Relaxed structures from a DFT study of an adatom of Ni on free-standing monolayer h-BN

They can include metastable forms and reference structures, such as a clean host or a free molecule. Learned potentials proposed many of the starting structures, and made any amorphous part.

A slab (B81N81Ni, charge +2, net moment 2 μB), relaxed in r2SCAN+rVV10:
163
Lattice="22.4948 0 0 -11.2474 19.4811 0 0 0 16" pbc="T T F"
B -3.749 10.823 7.049
N -3.75 12.266 7.047
N -1.251 12.266 7.049
B -2.501 12.988 7.046
N -2.5 14.431 7.05
B 7.504 0.004 7.109
B 9.998 0.001 7.08
B 12.493 0.003 7.071
B 14.99 0.004 7.08
B 17.48 0.006 7.11
N 7.498 1.445 7.122
N 9.997 1.445 7.087
N 12.495 1.445 7.073
N 14.992 1.445 7.076
N 17.49 1.446 7.099
N 19.989 1.448 7.141
B 6.254 2.168 7.148
B 8.748 2.168 7.105
B 11.247 2.167 7.08
B 13.742 2.166 7.072
B 16.237 2.17 7.082
B 18.733 2.175 7.108
B 21.233 2.178 7.146
N -1.254 3.61 7.125
N 6.249 3.609 7.143
N 8.747 3.609 7.108
N 11.245 3.609 7.084
N 13.744 3.609 7.072
N 16.242 3.61 7.074
N 18.741 3.611 7.092
B -0.002 4.335 7.132
B 5.002 4.334 7.149
B 7.5 4.332 7.122
B 9.997 4.329 7.096
B 12.493 4.331 7.077
B 14.993 4.333 7.07
B 17.489 4.333 7.076
B 19.988 4.336 7.098
N -2.502 5.773 7.082
N -0.001 5.772 7.108
N 2.499 5.772 7.132
N 4.998 5.773 7.133
N 7.497 5.773 7.119
N 9.996 5.773 7.1
N 12.495 5.773 7.081
N 14.994 5.773 7.068
N 17.493 5.774 7.067
B -3.752 6.497 7.068
B -1.252 6.495 7.086
B 1.249 6.496 7.111
B 3.751 6.496 7.125
B 6.249 6.494 7.123
B 8.746 6.495 7.111
B 11.247 6.494 7.094
B 13.744 6.493 7.075
B 16.242 6.496 7.065
N -3.751 7.937 7.059
N -1.251 7.937 7.071
N 1.249 7.936 7.093
N 3.748 7.937 7.111
N 6.248 7.937 7.119
N 8.747 7.937 7.118
N 11.246 7.937 7.104
N 13.745 7.937 7.081
N 16.244 7.938 7.063
B -2.502 8.66 7.059
B 0 8.66 7.075
B 2.499 8.658 7.096
B 4.997 8.659 7.113
B 7.498 8.658 7.122
B 9.996 8.655 7.119
B 12.494 8.656 7.099
B 14.996 8.657 7.073
B 17.494 8.657 7.057
N -5 10.101 7.055
N -2.5 10.102 7.051
N -0.001 10.101 7.064
N 2.499 10.102 7.087
N 4.998 10.102 7.111
N 7.498 10.101 7.132
N 9.997 10.1 7.139
N 12.496 10.1 7.116
N 14.995 10.101 7.078
B -1.25 10.822 7.054
B 1.248 10.824 7.072
B 3.749 10.824 7.097
B 6.247 10.82 7.126
B 8.745 10.818 7.147
B 11.247 10.816 7.144
B 13.746 10.816 7.103
B 16.245 10.82 7.066
N -6.249 12.265 7.068
N 1.249 12.266 7.067
N 3.749 12.267 7.096
N 6.248 12.266 7.134
N 13.746 12.264 7.117
B -7.495 12.979 7.091
B -4.998 12.984 7.054
B 0.001 12.989 7.056
B 2.498 12.987 7.079
B 4.996 12.987 7.114
N -7.498 14.427 7.091
N -4.999 14.431 7.056
N -0.001 14.431 7.056
N 2.499 14.431 7.077
N 4.999 14.432 7.113
B -8.738 15.134 7.124
B -6.243 15.149 7.073
B -3.746 15.153 7.057
B -1.249 15.152 7.054
B 1.247 15.153 7.065
B 3.747 15.153 7.091
B 6.242 15.15 7.136
N -8.735 16.588 7.102
N -6.245 16.596 7.093
N -3.748 16.596 7.072
N -1.25 16.596 7.061
N 1.248 16.596 7.066
N 3.747 16.596 7.088
N 6.244 16.597 7.129
B -7.478 17.317 7.126
B -4.99 17.318 7.096
B -2.498 17.319 7.072
B 0 17.319 7.065
B 2.495 17.317 7.075
B 4.989 17.32 7.103
B 7.48 17.32 7.148
N -4.998 18.761 7.123
N -2.5 18.761 7.085
N -0.002 18.761 7.07
N 2.496 18.761 7.074
N 4.994 18.762 7.096
N 7.491 18.763 7.142
B -0.017 0.032 7.21
B 5.011 0.006 7.168
B 19.966 0.017 7.161
N -0.003 1.45 7.187
N 2.5 1.443 7.246
N 5 1.444 7.182
B 1.253 2.178 7.203
B 3.759 2.173 7.2
N 1.249 3.608 7.168
N 3.749 3.608 7.173
B 2.502 4.334 7.159
N 8.747 12.265 7.171
N 11.247 12.264 7.178
B 7.496 12.982 7.16
B 9.995 12.974 7.198
B 12.497 12.974 7.163
N 7.498 14.431 7.17
N 9.998 14.43 7.245
N 12.497 14.43 7.198
B 8.738 15.142 7.203
N 8.74 16.594 7.187
B -9.956 17.293 7.179
B 9.961 17.316 7.21
N -7.498 18.76 7.201
N 9.988 18.765 7.208
B 2.528 0.016 7.273
B 11.248 15.118 7.27
N 11.249 16.604 7.333
N -10.005 18.754 7.335
Ni 11.504 17.887 8.954

A slab (B81N81Ni, charge +1, net moment 1 μB), relaxed in r2SCAN+rVV10:
163
Lattice="22.4948 0 0 -11.2474 19.4811 0 0 0 16" pbc="T T F"
B 7.505 0.003 7.05
B 10 0.002 7.048
N 7.501 1.444 7.042
B 6.256 2.169 7.044
B 8.752 2.167 7.047
N 6.251 3.609 7.042
B 5.005 4.333 7.049
B 7.503 4.331 7.047
N 5.001 5.773 7.047
B 6.252 6.494 7.048
N 3.75 7.936 7.049
B 5 8.657 7.045
N 2.499 10.1 7.046
N 4.999 10.1 7.041
B 3.748 10.821 7.036
N 1.249 12.265 7.043
N 3.749 12.265 7.028
B 2.498 12.986 7.03
B 4.996 12.984 7.032
N 0 14.43 7.047
N 2.499 14.43 7.028
N 4.999 14.43 7.03
B 6.241 15.147 7.046
B 1.248 15.152 7.036
B 3.745 15.151 7.032
N 1.249 16.595 7.04
B 0 17.318 7.045
N -2.497 18.76 7.048
N 0.001 18.76 7.05
B 2.524 0.014 7.112
B 5.012 0.005 7.072
B 12.496 0.002 7.067
B 14.99 0.003 7.106
N 2.504 1.447 7.102
N 5.003 1.445 7.057
N 9.999 1.444 7.052
N 12.498 1.444 7.084
N 14.996 1.444 7.133
B 1.261 2.176 7.136
B 3.761 2.173 7.072
B 11.248 2.166 7.073
B 13.744 2.167 7.116
N 1.252 3.609 7.124
N 3.752 3.61 7.066
N 8.75 3.608 7.052
N 11.248 3.608 7.086
N 13.747 3.608 7.133
B 2.505 4.334 7.086
B 10 4.33 7.073
B 12.496 4.33 7.116
N 0 5.77 7.132
N 2.501 5.772 7.077
N 7.5 5.773 7.053
N 9.999 5.772 7.087
N 12.497 5.772 7.132
B -1.25 6.495 7.147
B 1.251 6.495 7.095
B 3.752 6.495 7.056
B 8.75 6.493 7.073
B 11.248 6.492 7.117
N -1.25 7.935 7.128
N 1.25 7.935 7.081
N 6.25 7.936 7.05
N 8.749 7.936 7.085
N 11.248 7.936 7.135
B -2.5 8.658 7.14
B 0 8.658 7.096
B 2.5 8.658 7.057
B 7.499 8.655 7.068
B 9.998 8.654 7.118
N -2.5 10.101 7.126
N 0 10.1 7.08
N 7.499 10.1 7.074
N 9.998 10.1 7.136
B -3.749 10.822 7.142
B -1.25 10.822 7.095
B 1.249 10.822 7.055
B 6.248 10.818 7.053
B 8.748 10.816 7.108
N -3.75 12.266 7.13
N -1.251 12.265 7.081
N 6.249 12.264 7.051
N 8.748 12.264 7.117
B -2.499 12.987 7.098
B -0.001 12.987 7.055
B 7.495 12.977 7.077
N -5 14.431 7.135
N -2.5 14.431 7.083
N 7.496 14.426 7.068
B 8.737 15.134 7.104
B -3.747 15.152 7.098
B -1.249 15.152 7.058
N -6.246 16.596 7.127
N -3.748 16.596 7.079
N -1.249 16.595 7.05
N 3.747 16.596 7.05
N 6.244 16.595 7.067
N 8.733 16.586 7.07
B -7.482 17.32 7.138
B -4.991 17.318 7.088
B -2.496 17.318 7.057
B 2.495 17.318 7.053
B 4.989 17.318 7.076
B 7.478 17.315 7.103
N -7.492 18.761 7.103
N -4.995 18.761 7.067
N 2.499 18.76 7.073
N 4.998 18.76 7.115
B 0.021 0.025 7.21
B 17.483 0.004 7.171
N 0.003 1.447 7.197
N 17.494 1.442 7.203
B -1.252 2.174 7.227
B 16.239 2.168 7.173
B 18.736 2.171 7.231
N -1.249 3.606 7.201
N 16.245 3.607 7.183
N 18.745 3.607 7.217
B -2.503 4.333 7.202
B 0.002 4.334 7.152
B 14.993 4.33 7.162
B 17.491 4.332 7.198
N -2.5 5.771 7.18
N 14.996 5.772 7.171
N 17.495 5.771 7.191
B -3.751 6.495 7.18
B 13.746 6.493 7.158
B 16.244 6.494 7.182
N -3.75 7.936 7.166
N 13.747 7.936 7.172
N 16.246 7.936 7.183
B -5 8.657 7.173
B 12.497 8.654 7.165
B 14.996 8.656 7.184
N -5 10.101 7.168
N 12.497 10.1 7.187
N 14.996 10.1 7.194
B -6.248 10.82 7.183
B 11.247 10.814 7.177
B 13.747 10.817 7.202
N -6.25 12.266 7.184
N 11.246 12.264 7.206
N 13.746 12.265 7.221
B -7.496 12.982 7.206
B -4.997 12.986 7.151
B 9.996 12.974 7.173
B 12.498 12.975 7.235
N -7.499 14.431 7.204
N 9.996 14.43 7.198
B -8.74 15.144 7.23
B -6.243 15.151 7.155
N -8.743 16.595 7.199
B -9.966 17.321 7.211
B 9.955 17.291 7.178
N -9.988 18.765 7.155
N 7.498 18.758 7.196
B 19.968 0.014 7.28
N 19.995 1.441 7.27
N 12.496 14.43 7.273
B 11.246 15.121 7.282
N 11.245 16.603 7.34
N 10.004 18.753 7.339
Ni 10.889 17.831 8.972

A slab (B81N81Ni, charge +1, net moment 3 μB), relaxed in r2SCAN+rVV10:
163
Lattice="22.4948 0 0 -11.2474 19.4811 0 0 0 16" pbc="T T F"
B 0 0.035 7.064
B 5.012 0.006 7.139
B 7.505 0.003 7.142
B 10 0.002 7.145
B 12.496 0.002 7.145
B 14.991 0.003 7.141
B 17.484 0.005 7.138
N 0.001 1.45 7.06
N 2.501 1.443 7.137
N 5.001 1.444 7.149
N 17.495 1.444 7.149
N 19.995 1.443 7.136
B -1.258 2.178 7.099
B 1.259 2.178 7.099
B 3.761 2.173 7.14
B 18.735 2.172 7.14
N -1.251 3.608 7.106
N 1.252 3.608 7.106
N 3.751 3.608 7.134
N 18.744 3.608 7.133
B -2.505 4.335 7.121
B 0 4.335 7.103
B 2.506 4.335 7.122
B 5.005 4.333 7.144
B 17.491 4.333 7.14
N -2.5 5.772 7.12
N 0 5.771 7.108
N 2.501 5.772 7.122
N 5 5.772 7.141
N 17.495 5.772 7.136
B -3.752 6.496 7.126
B -1.251 6.496 7.112
B 1.251 6.496 7.114
B 3.752 6.496 7.13
B 6.252 6.494 7.147
B 16.244 6.494 7.142
N -3.75 7.936 7.122
N -1.25 7.936 7.112
N 1.25 7.936 7.114
N 3.75 7.936 7.127
N 6.25 7.936 7.143
N 16.246 7.936 7.137
B -5 8.657 7.127
B -2.5 8.659 7.115
B 0 8.659 7.112
B 2.501 8.659 7.119
B 5 8.657 7.133
B 7.499 8.655 7.146
B 14.996 8.655 7.142
N -4.999 10.101 7.121
N -2.5 10.101 7.113
N 0 10.101 7.111
N 2.5 10.101 7.117
N 5 10.101 7.127
N 7.499 10.1 7.14
N 14.996 10.1 7.136
B -6.248 10.819 7.125
B -3.749 10.822 7.114
B -1.25 10.823 7.111
B 1.25 10.823 7.113
B 3.749 10.822 7.119
B 6.248 10.819 7.129
B 8.748 10.816 7.142
B 13.747 10.816 7.14
N -6.249 12.265 7.117
N -3.75 12.266 7.109
N -1.25 12.266 7.11
N 1.25 12.266 7.112
N 3.75 12.266 7.114
N 6.25 12.265 7.121
N 8.749 12.264 7.132
N 11.247 12.264 7.148
N 13.746 12.264 7.132
B -7.496 12.979 7.118
B -4.997 12.985 7.109
B -2.499 12.987 7.109
B 0 12.987 7.112
B 2.499 12.987 7.113
B 4.998 12.985 7.113
B 7.496 12.979 7.119
B 9.996 12.974 7.138
B 12.498 12.974 7.139
N -7.499 14.429 7.104
N -5 14.431 7.103
N -2.5 14.431 7.11
N 0 14.431 7.115
N 2.5 14.431 7.114
N 5 14.431 7.106
N 7.499 14.428 7.1
N 9.998 14.429 7.132
N 12.496 14.429 7.135
B -8.74 15.138 7.097
B -6.243 15.149 7.1
B 6.243 15.149 7.098
B 8.74 15.137 7.093
B -3.746 15.152 7.109
B -1.249 15.152 7.116
B 1.249 15.152 7.118
B 3.746 15.152 7.112
N -8.742 16.592 7.059
N -6.247 16.596 7.103
N -3.748 16.596 7.118
N -1.249 16.596 7.124
N 1.25 16.596 7.125
N 3.749 16.596 7.12
N 6.248 16.596 7.1
N 8.742 16.591 7.053
B -9.967 17.299 7.063
B -7.482 17.317 7.097
B -4.99 17.318 7.118
B -2.496 17.318 7.127
B 0 17.318 7.13
B 2.496 17.318 7.128
B 4.991 17.318 7.119
B 7.482 17.317 7.093
B 9.967 17.299 7.061
N -7.497 18.761 7.135
N -4.997 18.761 7.132
N -2.498 18.761 7.138
N 0 18.76 7.141
N 2.499 18.761 7.139
N 4.998 18.761 7.132
N 7.498 18.76 7.132
B 2.526 0.015 7.152
B 19.97 0.015 7.151
N 7.5 1.444 7.153
N 9.999 1.444 7.154
N 12.497 1.444 7.153
N 14.996 1.444 7.151
B 6.256 2.169 7.153
B 8.752 2.167 7.157
B 11.248 2.166 7.157
B 13.744 2.167 7.154
B 16.239 2.169 7.151
N 6.251 3.608 7.154
N 8.749 3.608 7.161
N 11.248 3.608 7.161
N 13.746 3.608 7.157
N 16.245 3.608 7.15
B 7.502 4.331 7.158
B 9.999 4.33 7.161
B 12.496 4.33 7.159
B 14.993 4.331 7.153
N 7.5 5.772 7.156
N 9.998 5.772 7.161
N 12.497 5.772 7.159
N 14.996 5.772 7.151
B 8.75 6.493 7.158
B 11.248 6.492 7.16
B 13.746 6.493 7.154
N 8.749 7.936 7.154
N 11.248 7.936 7.158
N 13.747 7.936 7.151
B 9.998 8.654 7.155
B 12.497 8.654 7.153
N 9.998 10.099 7.151
N 12.497 10.099 7.15
B 11.248 10.814 7.151
B 11.247 15.122 7.15
N 11.247 16.603 7.157
N -10.004 18.756 7.157
N 10.005 18.755 7.158
Ni 11.244 18.033 8.947

A slab (B81N81Ni), relaxed in r2SCAN+rVV10:
163
Lattice="22.4948 0 0 -11.2474 19.4811 0 0 0 16" pbc="T T F"
B 2.507 0 7.111
B 5.003 0 7.079
B 7.5 0 7.065
B 9.998 0 7.061
B 12.496 0 7.064
B 14.993 0 7.078
B 17.489 0 7.111
N 2.503 1.445 7.111
N 5.001 1.443 7.08
N 7.5 1.443 7.065
N 9.998 1.443 7.061
N 12.497 1.443 7.065
N 14.995 1.443 7.078
N 17.494 1.445 7.11
N 0.004 1.456 7.133
N 19.992 1.456 7.132
B -1.249 2.172 7.117
B 1.254 2.171 7.112
B 3.751 2.165 7.091
B 6.25 2.165 7.07
B 8.749 2.165 7.062
B 11.247 2.165 7.062
B 13.746 2.165 7.069
B 16.245 2.165 7.089
B 18.743 2.171 7.111
N -1.249 3.613 7.09
N 1.252 3.613 7.091
N 3.751 3.609 7.081
N 6.25 3.608 7.068
N 8.749 3.608 7.061
N 11.248 3.608 7.061
N 13.746 3.608 7.067
N 16.245 3.609 7.079
N 18.744 3.613 7.089
B -2.5 4.333 7.082
B 0.001 4.333 7.083
B 2.502 4.332 7.08
B 5 4.33 7.071
B 7.499 4.329 7.063
B 9.998 4.329 7.059
B 12.497 4.329 7.062
B 14.996 4.33 7.07
B 17.495 4.332 7.078
N -2.499 5.775 7.07
N 0.001 5.775 7.071
N 2.501 5.774 7.07
N 5 5.773 7.067
N 7.499 5.772 7.061
N 9.998 5.772 7.059
N 12.497 5.772 7.061
N 14.996 5.773 7.065
N 17.495 5.774 7.068
B -3.749 6.495 7.066
B -1.249 6.496 7.066
B 1.251 6.495 7.067
B 3.751 6.495 7.066
B 6.249 6.494 7.063
B 8.749 6.493 7.06
B 11.248 6.493 7.059
B 13.747 6.494 7.062
B 16.246 6.495 7.065
N -3.749 7.938 7.062
N -1.249 7.938 7.061
N 1.25 7.938 7.063
N 3.75 7.937 7.064
N 6.249 7.936 7.062
N 8.748 7.936 7.061
N 11.248 7.936 7.061
N 13.747 7.936 7.061
N 16.246 7.937 7.062
B -4.999 8.659 7.061
B -2.499 8.659 7.06
B 0.001 8.659 7.06
B 2.5 8.659 7.062
B 4.999 8.658 7.063
B 7.499 8.658 7.063
B 9.998 8.657 7.063
B 12.498 8.657 7.062
B 14.997 8.658 7.061
N -4.998 10.101 7.059
N -2.499 10.102 7.057
N 0 10.102 7.058
N 2.499 10.101 7.06
N 4.999 10.1 7.063
N 7.498 10.1 7.066
N 9.998 10.1 7.068
N 12.498 10.1 7.065
N 14.998 10.1 7.062
B -6.248 10.822 7.06
B -3.748 10.823 7.057
B -1.249 10.823 7.057
B 1.25 10.823 7.058
B 3.749 10.822 7.061
B 6.248 10.821 7.066
B 8.748 10.821 7.071
B 11.248 10.821 7.07
B 13.748 10.821 7.065
N -6.247 12.265 7.061
N -3.748 12.265 7.057
N -1.249 12.266 7.056
N 1.249 12.265 7.058
N 3.748 12.265 7.062
N 6.247 12.264 7.069
N 8.748 12.264 7.08
N 11.248 12.264 7.08
N 13.749 12.264 7.068
B -7.496 12.986 7.065
B -4.998 12.987 7.058
B -2.499 12.987 7.056
B 0 12.987 7.056
B 2.499 12.987 7.06
B 4.998 12.986 7.066
B 7.497 12.984 7.079
B 9.998 12.985 7.09
B 12.499 12.984 7.079
N -7.495 14.428 7.069
N -4.997 14.429 7.059
N -2.498 14.43 7.056
N 0 14.43 7.057
N 2.498 14.429 7.06
N 4.997 14.428 7.069
N 7.495 14.425 7.09
N 9.998 14.427 7.112
N 12.501 14.426 7.09
B -8.745 15.149 7.082
B 6.246 15.149 7.083
B 8.745 15.145 7.113
B 11.252 15.146 7.112
B -6.246 15.151 7.065
B -3.748 15.151 7.058
B -1.249 15.152 7.057
B 1.249 15.151 7.059
B 3.748 15.151 7.065
N -8.742 16.592 7.09
N -6.245 16.594 7.069
N -3.747 16.594 7.061
N -1.249 16.594 7.058
N 1.249 16.594 7.061
N 3.747 16.594 7.069
N 6.244 16.592 7.09
N 8.739 16.585 7.136
N 11.257 16.585 7.135
B -9.991 17.313 7.117
B -7.494 17.315 7.082
B -4.996 17.316 7.065
B -2.498 17.316 7.06
B 0 17.316 7.06
B 2.498 17.316 7.065
B 4.995 17.315 7.082
B 7.492 17.312 7.118
N -9.984 18.756 7.133
N -7.492 18.759 7.09
N -4.996 18.759 7.068
N -2.498 18.759 7.062
N 0 18.759 7.062
N 2.497 18.759 7.068
N 4.993 18.759 7.089
N 7.486 18.756 7.132
N 9.999 18.759 7.104
B 0.021 0.011 7.2
B 19.976 0.011 7.198
B 9.998 17.294 7.204
Ni 10.001 18.756 8.944

A slab (B81N81Ni, net moment 2 μB), relaxed in r2SCAN+rVV10:
163
Lattice="22.4948 0 0 -11.2474 19.4811 0 0 0 16" pbc="T T F"
B 5.001 0 6.904
B 7.499 0 6.895
B 9.998 0 6.893
B 12.497 0 6.896
B 14.996 0 6.904
B 17.495 0 6.915
N 2.504 1.442 6.934
N 5.001 1.443 6.907
N 7.499 1.443 6.896
N 9.998 1.443 6.895
N 12.497 1.443 6.899
N 14.996 1.443 6.907
N 17.495 1.443 6.917
N 19.993 1.443 6.933
B 3.754 2.166 6.922
B 6.251 2.165 6.903
B 8.749 2.165 6.897
B 11.248 2.165 6.898
B 13.746 2.165 6.904
B 16.245 2.165 6.913
B 18.741 2.166 6.926
N -1.251 3.61 6.936
N 1.252 3.614 6.932
N 3.751 3.609 6.92
N 6.25 3.608 6.905
N 8.749 3.608 6.899
N 11.248 3.608 6.9
N 13.747 3.608 6.906
N 16.246 3.608 6.915
N 18.745 3.608 6.926
B -2.503 4.332 6.928
B 0.002 4.333 6.934
B 2.503 4.333 6.923
B 5.001 4.33 6.912
B 7.499 4.33 6.903
B 9.998 4.329 6.901
B 12.497 4.329 6.904
B 14.996 4.33 6.911
B 17.494 4.33 6.92
N -2.5 5.773 6.921
N 0 5.773 6.922
N 2.501 5.775 6.914
N 5 5.773 6.909
N 7.499 5.772 6.904
N 9.998 5.772 6.903
N 12.497 5.772 6.906
N 14.996 5.772 6.911
N 17.496 5.773 6.917
B -3.75 6.495 6.918
B -1.25 6.495 6.92
B 1.251 6.495 6.916
B 3.751 6.496 6.91
B 6.25 6.494 6.906
B 8.749 6.494 6.904
B 11.248 6.494 6.905
B 13.747 6.494 6.909
B 16.246 6.494 6.914
N -3.749 7.937 6.913
N -1.25 7.937 6.913
N 1.25 7.937 6.91
N 3.75 7.938 6.906
N 6.249 7.937 6.904
N 8.748 7.937 6.904
N 11.248 7.937 6.906
N 13.747 7.937 6.909
N 16.246 7.937 6.911
B -4.999 8.659 6.91
B -2.5 8.659 6.91
B 0 8.659 6.909
B 2.5 8.659 6.906
B 5 8.659 6.904
B 7.499 8.658 6.904
B 9.998 8.658 6.906
B 12.497 8.658 6.908
B 14.996 8.658 6.909
N -4.999 10.101 6.906
N -2.499 10.101 6.905
N 0 10.102 6.903
N 2.5 10.102 6.902
N 4.999 10.102 6.902
N 7.499 10.101 6.904
N 9.998 10.101 6.907
N 12.497 10.101 6.908
N 14.997 10.101 6.908
B -6.249 10.823 6.906
B -3.749 10.823 6.904
B -1.25 10.823 6.902
B 1.25 10.823 6.901
B 3.75 10.823 6.901
B 6.249 10.823 6.903
B 8.748 10.822 6.906
B 11.248 10.822 6.909
B 13.747 10.822 6.908
N -6.248 12.266 6.903
N -3.749 12.266 6.899
N -1.25 12.266 6.897
N 1.25 12.266 6.897
N 3.749 12.266 6.898
N 6.249 12.266 6.902
N 8.748 12.265 6.907
N 11.248 12.265 6.91
N 13.747 12.265 6.908
B -7.498 12.987 6.905
B -4.999 12.987 6.9
B -2.499 12.987 6.897
B 0 12.988 6.896
B 2.5 12.987 6.897
B 4.999 12.987 6.9
B 7.498 12.986 6.905
B 9.998 12.986 6.91
B 12.497 12.986 6.911
N -7.498 14.43 6.904
N -4.999 14.43 6.897
N -2.499 14.43 6.893
N 0 14.43 6.893
N 2.499 14.43 6.895
N 4.999 14.43 6.9
N 7.498 14.429 6.906
N 9.998 14.429 6.913
N 12.497 14.429 6.913
B 8.747 15.15 6.911
B 11.248 15.15 6.917
B -8.747 15.15 6.91
B -6.248 15.151 6.9
B -3.749 15.152 6.894
B -1.25 15.152 6.892
B 1.25 15.152 6.893
B 3.749 15.152 6.898
B 6.248 15.151 6.904
N -8.747 16.594 6.912
N -6.248 16.595 6.899
N -3.749 16.595 6.892
N -1.25 16.595 6.89
N 1.25 16.595 6.893
N 3.749 16.595 6.899
N 6.248 16.594 6.906
N 8.747 16.593 6.913
N 11.247 16.593 6.924
B -9.997 17.311 6.925
B -7.497 17.315 6.907
B -4.998 17.316 6.896
B -2.499 17.316 6.891
B 0 17.317 6.892
B 2.499 17.316 6.897
B 4.999 17.316 6.904
B 7.498 17.315 6.913
B 9.996 17.311 6.922
N -9.995 18.757 6.936
N -7.497 18.759 6.907
N -4.998 18.759 6.896
N -2.499 18.76 6.892
N 0 18.76 6.893
N 2.499 18.76 6.898
N 4.999 18.759 6.907
N 7.497 18.759 6.917
N 9.994 18.755 6.927
B -8.744 19.479 6.926
B 8.745 19.478 6.929
N -0.002 1.443 7.007
B 1.264 2.176 6.985
B 21.229 2.173 6.956
B 11.244 19.463 6.979
Ni 0.236 1.316 9.11

A slab (B81N81Ni, charge +1, net moment 1 μB), relaxed in HSE06:
163
Lattice="22.4557 0 0 -11.2278 19.4472 0 0 0 16" pbc="T T F"
B 4.991 8.642 7.049
N 2.495 10.083 7.047
N 4.991 10.083 7.044
B 1.247 10.804 7.05
B 3.742 10.802 7.041
B 6.237 10.8 7.045
N 1.247 12.244 7.044
N 3.743 12.244 7.034
N 6.238 12.243 7.038
B -0.001 12.964 7.049
B 2.494 12.964 7.036
B 4.988 12.962 7.029
B 7.482 12.956 7.048
N 0 14.406 7.047
N 2.495 14.406 7.034
N 4.99 14.405 7.023
N 7.484 14.402 7.036
B 1.246 15.126 7.041
B 3.739 15.125 7.03
B 6.231 15.122 7.025
N 1.247 16.567 7.044
N 3.741 16.567 7.038
N 6.234 16.566 7.036
N 8.721 16.559 7.034
B 0 17.288 7.048
B 2.491 17.288 7.045
B 4.981 17.288 7.048
B 2.518 0.013 7.087
B 5.003 0.006 7.06
B 7.492 0.003 7.052
B 9.982 0.002 7.053
B 12.474 0.002 7.057
B 14.964 0.003 7.069
B 17.453 0.005 7.108
N 0.002 1.444 7.135
N 2.499 1.444 7.078
N 4.994 1.443 7.056
N 7.488 1.442 7.052
N 9.981 1.441 7.056
N 12.475 1.441 7.064
N 14.969 1.441 7.083
N 17.464 1.441 7.125
B -1.251 2.171 7.148
B 1.257 2.172 7.092
B 3.754 2.169 7.061
B 6.245 2.165 7.052
B 8.736 2.163 7.054
B 11.228 2.162 7.061
B 13.72 2.163 7.075
B 16.211 2.165 7.102
B 18.703 2.167 7.142
N -1.248 3.6 7.121
N 1.249 3.602 7.082
N 3.746 3.603 7.058
N 6.24 3.603 7.052
N 8.734 3.602 7.056
N 11.228 3.602 7.066
N 13.723 3.602 7.081
N 16.217 3.601 7.103
N 18.712 3.601 7.123
B -2.499 4.326 7.116
B 0.001 4.326 7.093
B 2.501 4.327 7.065
B 4.996 4.325 7.053
B 7.489 4.323 7.054
B 9.982 4.322 7.062
B 12.474 4.322 7.075
B 14.967 4.323 7.091
B 17.461 4.325 7.108
N -2.496 5.761 7.101
N 0 5.761 7.082
N 2.496 5.762 7.061
N 4.992 5.763 7.053
N 7.487 5.763 7.055
N 9.981 5.762 7.065
N 12.475 5.762 7.079
N 14.97 5.762 7.092
N 17.465 5.762 7.101
B -3.745 6.484 7.098
B -1.248 6.484 7.087
B 1.249 6.484 7.067
B 3.745 6.484 7.054
B 6.24 6.483 7.053
B 8.734 6.482 7.061
B 11.228 6.481 7.074
B 13.722 6.482 7.087
B 16.216 6.483 7.095
N -3.743 7.922 7.091
N -1.248 7.922 7.078
N 1.248 7.922 7.062
N 3.743 7.923 7.052
N 6.239 7.923 7.052
N 8.734 7.922 7.063
N 11.228 7.922 7.081
N 13.723 7.922 7.091
N 16.217 7.922 7.094
B -4.991 8.643 7.092
B -2.496 8.643 7.082
B 0 8.644 7.066
B 2.496 8.643 7.053
B 7.486 8.64 7.056
B 9.981 8.639 7.075
B 12.475 8.639 7.09
B 14.97 8.641 7.095
N -4.991 10.083 7.091
N -2.496 10.083 7.076
N 0 10.083 7.06
N 7.486 10.083 7.055
N 9.981 10.082 7.082
N 12.475 10.083 7.101
N 14.97 10.083 7.1
B -6.238 10.801 7.096
B -3.743 10.803 7.081
B -1.248 10.804 7.065
B 8.732 10.797 7.068
B 11.228 10.796 7.101
B 13.723 10.798 7.107
N -6.239 12.245 7.099
N -3.744 12.245 7.077
N -1.248 12.244 7.059
N 8.733 12.243 7.071
N 11.227 12.243 7.124
N 13.722 12.244 7.122
B -7.483 12.96 7.115
B -4.989 12.963 7.085
B -2.495 12.964 7.065
B 9.979 12.952 7.107
B 12.476 12.953 7.141
N -7.487 14.406 7.12
N -4.991 14.406 7.08
N -2.496 14.406 7.06
N 9.98 14.405 7.133
B -8.726 15.118 7.147
B -6.233 15.124 7.092
B -3.74 15.126 7.065
B -1.247 15.126 7.052
B 8.723 15.109 7.06
N -8.729 16.566 7.133
N -6.236 16.567 7.08
N -3.742 16.567 7.059
N -1.247 16.567 7.051
B -7.471 17.289 7.091
B -4.983 17.288 7.063
B -2.492 17.288 7.053
B 7.466 17.286 7.06
B 9.943 17.265 7.129
N -9.972 18.731 7.129
N -7.48 18.729 7.077
N -4.987 18.728 7.057
N -2.493 18.728 7.052
N 0 18.728 7.052
N 2.495 18.728 7.056
N 4.989 18.728 7.071
N 7.485 18.726 7.134
B 0.017 0.024 7.16
B 19.935 0.014 7.208
N 19.96 1.439 7.183
N 12.474 14.405 7.182
B 11.227 15.096 7.207
B -9.951 17.289 7.159
N 11.225 16.573 7.286
N 9.985 18.721 7.287
Ni 10.871 17.797 8.977
